Relaxed structures: P63/mmc Nb4AlC3(0001) on I-42d AgGaSe2(110)

11 cells of Nb4AlC3(0001) on 2 of AgGaSe2(110), with [5-4-10] along [1-10]; the film is strained by +3.2% and −4.1% in the plane and +0.6% along its normal. The learned potential PET-MAD placed the film on the substrate, for up to three pairs of terminations. DFT then relaxed up to 6 Å on each side of the interface, with the rest of the substrate held and the rest of the film rigid, and the same atoms of each slab alone.

The interface (22 Ag, 11 Al, 33 C, 22 Ga, 44 Nb and 44 Se atoms), relaxed in r2SCAN+rVV10:
176
Lattice="5.17 6.6954 0 -8.6709 6.6954 0 0 0 48" pbc="T T F"
Se -4.032 6.029 7.087
Se 2.889 6.029 7.087
Se 0 2.494 7.749
Se -1.75 9.19 7.749
Ag -4.598 3.78 8.194
Ag 2.323 3.78 8.194
Ga -2.223 6.889 8.205
Ga 4.698 6.889 8.205
Ag -4.92 6.541 9.504
Ag 2.001 6.541 9.504
Se -0.65 5.835 9.653
Se -2.401 12.53 9.653
Ga -0.903 3.424 9.762
Ga -2.653 10.119 9.762
Se -3.149 2.532 9.951
Se -4.899 9.227 9.951
Se 0.272 2.64 11.747
Se -1.478 9.336 11.747
Ag -0.018 0.014 11.892
Ag -1.768 6.71 11.892
Ga -6.093 10.031 11.882
Ga 0.827 10.031 11.882
Se -4.227 5.754 11.974
Se 2.694 5.754 11.974
Se -5.082 9.103 13.862
Se 1.839 9.103 13.862
Ag -0.875 3.348 13.992
Ga -5.211 6.695 13.992
Ga 1.71 6.695 13.992
Ag -2.626 10.043 13.992
Se -7.508 5.961 14.122
Se -0.587 5.961 14.122
Se -4.047 5.961 15.977
Se 2.873 5.961 15.977
Ga 0 0 16.107
Ag -4.336 3.348 16.107
Ag 2.585 3.348 16.107
Ga -1.75 6.695 16.107
Se 0.129 2.408 16.237
Se -1.621 9.103 16.237
Se -0.746 5.755 18.092
Se -2.497 12.451 18.092
Ga -0.875 3.348 18.222
Ag -5.211 6.695 18.222
Ag 1.71 6.695 18.222
Ga -2.626 10.043 18.222
Se -3.172 2.614 18.352
Se -4.923 9.309 18.352
Se 0.288 2.614 20.207
Se -1.462 9.309 20.207
Ag 0 0 20.337
Ga -4.335 3.348 20.337
Ga 2.585 3.348 20.337
Ag -1.75 6.695 20.337
Se -4.206 5.755 20.467
Se 2.714 5.755 20.467
Se -5.082 9.103 22.321
Se 1.839 9.103 22.321
Ag -0.875 3.348 22.451
Ga -5.211 6.695 22.451
Ga 1.71 6.695 22.451
Ag -2.626 10.043 22.451
Se -7.508 5.961 22.581
Se -0.587 5.961 22.581
Se -4.031 5.932 24.402
Se 2.873 5.964 24.437
Ga -0.027 0.066 24.511
Ga -1.763 6.748 24.535
Ag 0.685 10.067 24.469
Ag 2.587 3.376 24.572
Se 0.135 2.457 24.748
Se -1.709 9.145 24.803
Se -0.811 5.721 26.48
Se -2.6 12.509 26.499
Ga -1.096 3.323 26.652
Se -4.959 8.994 26.719
Se 1.887 9.088 26.662
Ag -5.165 6.27 26.783
Ga -2.803 10.079 26.803
Ag 1.784 6.386 26.878
Ag -8.648 6.721 28.787
Ag -0.748 6.89 28.809
Ga -5.68 8.612 28.974
Ga 1.416 8.639 28.966
Se -0.4 3.088 29.056
Se 2.54 4.984 29.07
Se -3.907 5.705 29.074
Se -1.721 10.351 29.053
Nb -4.868 4.083 31.005
Nb 0.631 4.631 31.03
Nb 0.764 1.613 31.05
Nb -2.034 2.819 31.091
Nb -2.251 5.889 31.109
Nb 3.28 6.423 31.082
Nb -5.035 7.105 31.083
Nb -2.372 8.928 31.127
Nb -5.24 10.158 31.131
Nb -2.528 11.924 31.105
Nb 0.429 7.735 31.163
C -1.038 1.402 32.237
C 1.62 3.231 32.242
C -1.224 4.449 32.243
C 1.463 6.272 32.244
C -6.861 6.866 32.218
C -4.045 5.65 32.282
C -1.39 7.476 32.292
C -4.199 8.695 32.278
C 1.299 9.329 32.275
C -1.538 10.512 32.278
C -4.351 11.757 32.264
Nb -0.352 6.034 33.544
Nb -3.517 13.364 33.548
Nb -0.186 3.012 33.561
Nb -3.038 4.21 33.574
Nb 2.487 4.84 33.585
Nb -5.865 5.432 33.552
Nb -3.191 7.263 33.592
Nb 2.325 7.874 33.566
Nb -6.04 8.485 33.555
Nb -0.532 9.092 33.593
Nb -3.379 10.312 33.583
C 0.818 1.572 34.908
C -2.007 2.788 34.906
C -4.85 4.01 34.916
C 0.655 4.611 34.911
C -2.179 5.831 34.916
C 3.325 6.439 34.915
C -5.025 7.05 34.911
C 0.49 7.653 34.912
C -2.346 8.874 34.917
C -5.19 10.089 34.917
C -2.513 11.924 34.91
Nb -1.001 1.351 36.241
Nb 1.668 3.177 36.241
Nb -1.167 4.395 36.241
Nb -4.002 5.612 36.241
Nb 1.501 6.221 36.241
Nb -6.837 6.829 36.241
Nb -1.334 7.438 36.241
Nb -4.169 8.655 36.241
Nb 1.335 9.264 36.241
Nb -1.5 10.481 36.241
Nb -4.335 11.699 36.241
C -0.152 2.96 37.549
C -2.987 4.177 37.549
C 2.516 4.786 37.549
C -5.822 5.394 37.549
C -0.319 6.003 37.549
C -3.154 7.22 37.549
C 2.349 7.829 37.549
C -5.989 8.438 37.549
C -0.486 9.046 37.549
C -3.32 10.264 37.549
C -3.487 13.307 37.549
Nb 0.862 1.524 38.734
Nb -1.972 2.741 38.734
Nb -4.807 3.959 38.734
Nb 0.696 4.567 38.734
Nb -2.139 5.785 38.734
Nb 3.364 6.393 38.734
Nb -4.974 7.002 38.734
Nb 0.529 7.611 38.734
Nb -2.305 8.828 38.734
Nb -5.14 10.046 38.734
Nb -2.472 11.871 38.734
Al -0.96 1.298 40.953
Al 1.708 3.124 40.953
Al -1.126 4.341 40.953
Al -3.961 5.558 40.953
Al 1.542 6.167 40.953
Al -6.796 6.776 40.953
Al -1.293 7.385 40.953
Al -4.128 8.602 40.953
Al 1.375 9.21 40.953
Al -1.459 10.428 40.953
Al -4.294 11.645 40.953

The strained slab of P63/mmc Nb4AlC3(0001) alone (11 Al, 33 C and 44 Nb atoms), relaxed in r2SCAN+rVV10:
88
Lattice="5.17 6.6954 0 -8.6709 6.6954 0 0 0 23.04" pbc="T T F"
Nb 0.79 1.614 6.613
Nb -2.044 2.831 6.613
Nb -4.879 4.048 6.614
Nb 0.624 4.657 6.613
Nb -2.211 5.875 6.613
Nb 3.292 6.483 6.613
Nb -5.046 7.092 6.613
Nb 0.457 7.701 6.613
Nb -2.377 8.918 6.613
Nb -5.212 10.135 6.613
Nb -2.544 11.961 6.613
C -1.026 1.391 7.743
C 1.642 3.217 7.743
C -1.193 4.434 7.743
C -4.028 5.652 7.743
C 1.475 6.26 7.743
C -6.862 6.869 7.743
C -1.359 7.478 7.743
C -4.194 8.695 7.743
C 1.309 9.304 7.743
C -1.526 10.521 7.743
C -4.361 11.738 7.743
Nb -0.18 2.993 9.07
Nb -3.014 4.21 9.07
Nb 2.489 4.819 9.07
Nb -5.849 5.427 9.07
Nb -0.346 6.036 9.07
Nb -3.181 7.253 9.07
Nb 2.322 7.862 9.07
Nb -6.015 8.47 9.07
Nb -0.513 9.079 9.07
Nb -3.347 10.297 9.07
Nb -3.514 13.34 9.07
C 0.834 1.562 10.415
C -2.001 2.78 10.415
C -4.836 3.997 10.415
C 0.667 4.606 10.415
C -2.167 5.823 10.415
C 3.336 6.432 10.415
C -5.002 7.04 10.415
C 0.501 7.649 10.415
C -2.334 8.867 10.415
C -5.169 10.084 10.415
C -2.5 11.91 10.415
Nb -0.986 1.342 11.74
Nb 1.682 3.168 11.74
Nb -1.153 4.386 11.74
Nb -3.987 5.603 11.74
Nb 1.516 6.212 11.74
Nb -6.822 6.82 11.74
Nb -1.319 7.429 11.74
Nb -4.154 8.646 11.74
Nb 1.349 9.255 11.74
Nb -1.486 10.472 11.74
Nb -4.32 11.69 11.74
C -0.138 2.951 13.048
C -2.973 4.168 13.048
C 2.53 4.776 13.048
C -5.808 5.385 13.048
C -0.304 5.994 13.048
C -3.139 7.211 13.048
C 2.364 7.82 13.048
C -5.974 8.429 13.048
C -0.471 9.037 13.048
C -3.306 10.255 13.048
C -3.472 13.298 13.048
Nb 0.877 1.515 14.233
Nb -1.958 2.732 14.233
Nb -4.793 3.95 14.233
Nb 0.711 4.558 14.233
Nb -2.124 5.776 14.233
Nb 3.379 6.384 14.233
Nb -4.959 6.993 14.233
Nb 0.544 7.602 14.233
Nb -2.291 8.819 14.233
Nb -5.126 10.036 14.233
Nb -2.457 11.862 14.233
Al -0.945 1.288 16.452
Al 1.723 3.115 16.452
Al -1.112 4.332 16.452
Al -3.947 5.549 16.452
Al 1.557 6.158 16.452
Al -6.781 6.767 16.452
Al -1.278 7.375 16.452
Al -4.113 8.593 16.452
Al 1.39 9.201 16.452
Al -1.445 10.419 16.452
Al -4.28 11.636 16.452

The interface (22 Ag, 11 Al, 33 C, 22 Ga, 44 Nb and 44 Se atoms), relaxed in r2SCAN+rVV10:
176
Lattice="5.17 6.6954 0 -8.6709 6.6954 0 0 0 48" pbc="T T F"
Se -4.032 6.029 7.15
Se 2.889 6.029 7.15
Se 0 2.494 7.811
Se -1.75 9.19 7.811
Ag -4.598 3.78 8.256
Ag 2.323 3.78 8.256
Ga -2.223 6.889 8.267
Ga 4.698 6.889 8.267
Ag -4.92 6.541 9.566
Ag 2.001 6.541 9.566
Se -0.65 5.835 9.715
Se -2.401 12.53 9.715
Ga -0.903 3.424 9.825
Ga -2.653 10.119 9.825
Se -3.149 2.532 10.014
Se -4.899 9.227 10.014
Se 0.272 2.64 11.81
Se -1.478 9.336 11.81
Ga -6.093 10.031 11.945
Ga 0.827 10.031 11.945
Ag -0.018 0.014 11.955
Se -4.227 5.754 12.036
Se 2.694 5.754 12.036
Ag -1.768 6.71 11.955
Se -5.082 9.103 13.925
Se 1.839 9.103 13.925
Ag -0.875 3.348 14.055
Ga -5.211 6.695 14.055
Ga 1.71 6.695 14.055
Ag -2.626 10.043 14.055
Se -7.508 5.961 14.185
Se -0.587 5.961 14.185
Se -4.047 5.961 16.04
Se 2.873 5.961 16.04
Ga 0 0 16.17
Ag -4.336 3.348 16.17
Ag 2.585 3.348 16.17
Ga -1.75 6.695 16.17
Se 0.129 2.408 16.3
Se -1.621 9.103 16.3
Se -0.746 5.755 18.154
Se -2.497 12.451 18.154
Ga -0.875 3.348 18.284
Ag -5.211 6.695 18.284
Ag 1.71 6.695 18.284
Ga -2.626 10.043 18.284
Se -3.172 2.614 18.414
Se -4.923 9.309 18.414
Se 0.288 2.614 20.269
Se -1.462 9.309 20.269
Ag 0 0 20.399
Ga -4.335 3.348 20.399
Ga 2.585 3.348 20.399
Ag -1.75 6.695 20.399
Se -4.206 5.755 20.529
Se 2.714 5.755 20.529
Se -5.082 9.103 22.384
Se 1.839 9.103 22.384
Ag -0.875 3.348 22.514
Ga -5.211 6.695 22.514
Ga 1.71 6.695 22.514
Ag -2.626 10.043 22.514
Se -7.508 5.961 22.644
Se -0.587 5.961 22.644
Ag -4.427 3.438 24.527
Se 2.886 5.872 24.464
Se -4.061 6.007 24.523
Ga -1.738 6.704 24.631
Ga 5.135 6.721 24.611
Ag -6.067 9.886 24.684
Se 0.104 2.418 24.799
Se -1.654 9.104 24.767
Se -0.75 5.713 26.587
Ag -5.317 6.979 26.615
Se -2.528 12.441 26.584
Se 1.922 9.168 26.669
Ga -2.732 10.01 26.713
Ga -1.018 3.297 26.779
Ag 1.801 6.493 26.8
Se -5.037 9.597 27.087
Se -1.324 9.57 28.685
Se 0.205 2.782 28.762
Ga -4.005 3.25 28.804
Se -3.929 5.809 28.926
Ag -0.933 6.841 28.97
Ag -7.822 6.708 29.055
Ga -5.356 8.067 29.076
Se 2.539 5.921 29.312
Al -0.254 3.425 31.094
Al -5.044 5.424 31.138
Al -2.077 5.939 31.105
Al 0.745 6.479 31.06
Al -1.066 8.621 31.052
Al -2.729 11.601 31.097
Al -3.276 2.845 31.16
Al 2.812 4.228 31.176
Al 3.795 7.043 31.173
Al -6.933 7.682 31.194
Al -4.081 8.505 31.18
Nb -1.539 2.221 33.294
Nb 1.466 2.845 33.286
Nb -3.428 4.667 33.315
Nb -0.442 5.257 33.325
Nb -5.323 7.116 33.346
Nb -2.352 7.709 33.316
Nb 0.629 8.303 33.313
Nb -4.204 10.191 33.326
Nb -1.238 10.765 33.287
Nb 2.531 5.895 33.395
Nb -8.325 6.506 33.386
C 0.109 1.639 34.528
C -1.789 4.039 34.517
C 1.191 4.64 34.531
C -6.669 5.871 34.538
C -3.682 6.479 34.533
C -0.708 7.084 34.533
C 2.283 7.722 34.531
C -5.566 8.946 34.527
C -2.58 9.545 34.518
C 0.396 10.138 34.511
C -4.489 11.969 34.554
Nb -3.13 2.826 35.816
Nb -0.139 3.431 35.814
Nb 2.844 4.046 35.83
Nb -5.029 5.258 35.828
Nb -2.042 5.868 35.831
Nb 0.941 6.486 35.843
Nb 3.933 7.098 35.843
Nb -6.914 7.705 35.832
Nb -3.927 8.311 35.826
Nb -0.947 8.917 35.818
Nb -2.842 11.351 35.838
C -1.484 2.211 37.169
C 1.502 2.819 37.169
C -3.379 4.646 37.169
C -0.393 5.254 37.169
C 2.594 5.863 37.169
C -8.26 6.471 37.169
C -5.274 7.08 37.169
C -2.287 7.689 37.169
C 0.699 8.297 37.169
C -4.182 10.123 37.169
C -1.196 10.732 37.169
Nb 0.164 1.586 38.471
Nb -1.731 4.021 38.471
Nb 1.256 4.629 38.471
Nb -6.612 5.846 38.471
Nb -3.626 6.455 38.471
Nb -0.639 7.064 38.471
Nb 2.347 7.673 38.471
Nb -5.521 8.89 38.471
Nb -2.534 9.498 38.471
Nb 0.453 10.107 38.471
Nb -4.429 11.933 38.471
C -3.075 2.8 39.85
C -0.089 3.408 39.85
C 2.898 4.017 39.85
C -4.97 5.234 39.85
C -1.983 5.843 39.85
C 1.003 6.452 39.85
C 3.99 7.06 39.85
C -6.865 7.669 39.85
C -3.878 8.278 39.85
C -0.891 8.886 39.85
C -2.786 11.321 39.85
Nb -1.43 2.178 40.967
Nb 1.557 2.787 40.967
Nb -3.325 4.613 40.967
Nb -0.338 5.222 40.967
Nb 2.648 5.83 40.967
Nb -8.206 6.439 40.967
Nb -5.22 7.048 40.967
Nb -2.233 7.657 40.967
Nb 0.753 8.265 40.967
Nb -4.128 10.091 40.967
Nb -1.141 10.7 40.967

The strained slab of P63/mmc Nb4AlC3(0001) alone (11 Al, 33 C and 44 Nb atoms), relaxed in r2SCAN+rVV10:
88
Lattice="5.17 6.6954 0 -8.6709 6.6954 0 0 0 23.04" pbc="T T F"
Al -3.244 2.842 6.555
Al -0.256 3.45 6.556
Al 2.73 4.059 6.556
Al -5.138 5.275 6.556
Al -2.152 5.883 6.556
Al 0.835 6.492 6.556
Al 3.821 7.101 6.556
Al -7.033 7.71 6.555
Al -4.047 8.319 6.555
Al -1.059 8.929 6.555
Al -2.955 11.362 6.556
Nb -1.597 2.218 8.81
Nb 1.389 2.827 8.81
Nb -3.492 4.653 8.81
Nb -0.506 5.262 8.81
Nb 2.481 5.87 8.81
Nb -8.374 6.479 8.81
Nb -5.387 7.088 8.81
Nb -2.401 7.696 8.81
Nb 0.586 8.305 8.81
Nb -4.295 10.131 8.81
Nb -1.309 10.74 8.81
C 0.048 1.598 10.01
C -1.847 4.033 10.01
C 1.14 4.642 10.01
C -6.728 5.859 10.01
C -3.742 6.468 10.01
C -0.755 7.076 10.01
C 2.231 7.685 10.01
C -5.636 8.902 10.01
C -2.65 9.511 10.01
C 0.337 10.12 10.01
C -4.545 11.946 10.01
Nb -3.188 2.807 11.314
Nb -0.201 3.416 11.314
Nb 2.785 4.024 11.314
Nb -5.083 5.242 11.314
Nb -2.096 5.851 11.314
Nb 0.89 6.459 11.314
Nb 3.877 7.068 11.314
Nb -6.978 7.677 11.314
Nb -3.991 8.285 11.314
Nb -1.004 8.894 11.314
Nb -2.899 11.329 11.314
C -1.542 2.19 12.652
C 1.444 2.799 12.652
C -3.437 4.625 12.652
C -0.451 5.233 12.652
C 2.536 5.842 12.652
C -8.319 6.451 12.652
C -5.332 7.059 12.652
C -2.345 7.668 12.652
C 0.641 8.277 12.652
C -4.24 10.103 12.652
C -1.254 10.711 12.652
Nb 0.106 1.565 13.955
Nb -1.789 4 13.955
Nb 1.198 4.608 13.955
Nb -6.67 5.826 13.955
Nb -3.684 6.434 13.955
Nb -0.697 7.043 13.955
Nb 2.289 7.652 13.955
Nb -5.579 8.869 13.955
Nb -2.592 9.478 13.955
Nb 0.395 10.086 13.955
Nb -4.487 11.912 13.955
C -3.133 2.779 15.333
C -0.147 3.387 15.333
C 2.84 3.996 15.333
C -5.028 5.213 15.333
C -2.041 5.822 15.333
C 0.945 6.431 15.333
C 3.932 7.039 15.333
C -6.923 7.648 15.333
C -3.936 8.257 15.333
C -0.95 8.866 15.333
C -2.844 11.3 15.333
Nb -1.488 2.158 16.45
Nb 1.499 2.766 16.45
Nb -3.383 4.592 16.45
Nb -0.396 5.201 16.45
Nb 2.59 5.809 16.45
Nb -8.264 6.418 16.45
Nb -5.278 7.027 16.45
Nb -2.291 7.636 16.45
Nb 0.695 8.244 16.45
Nb -4.186 10.07 16.45
Nb -1.199 10.679 16.45
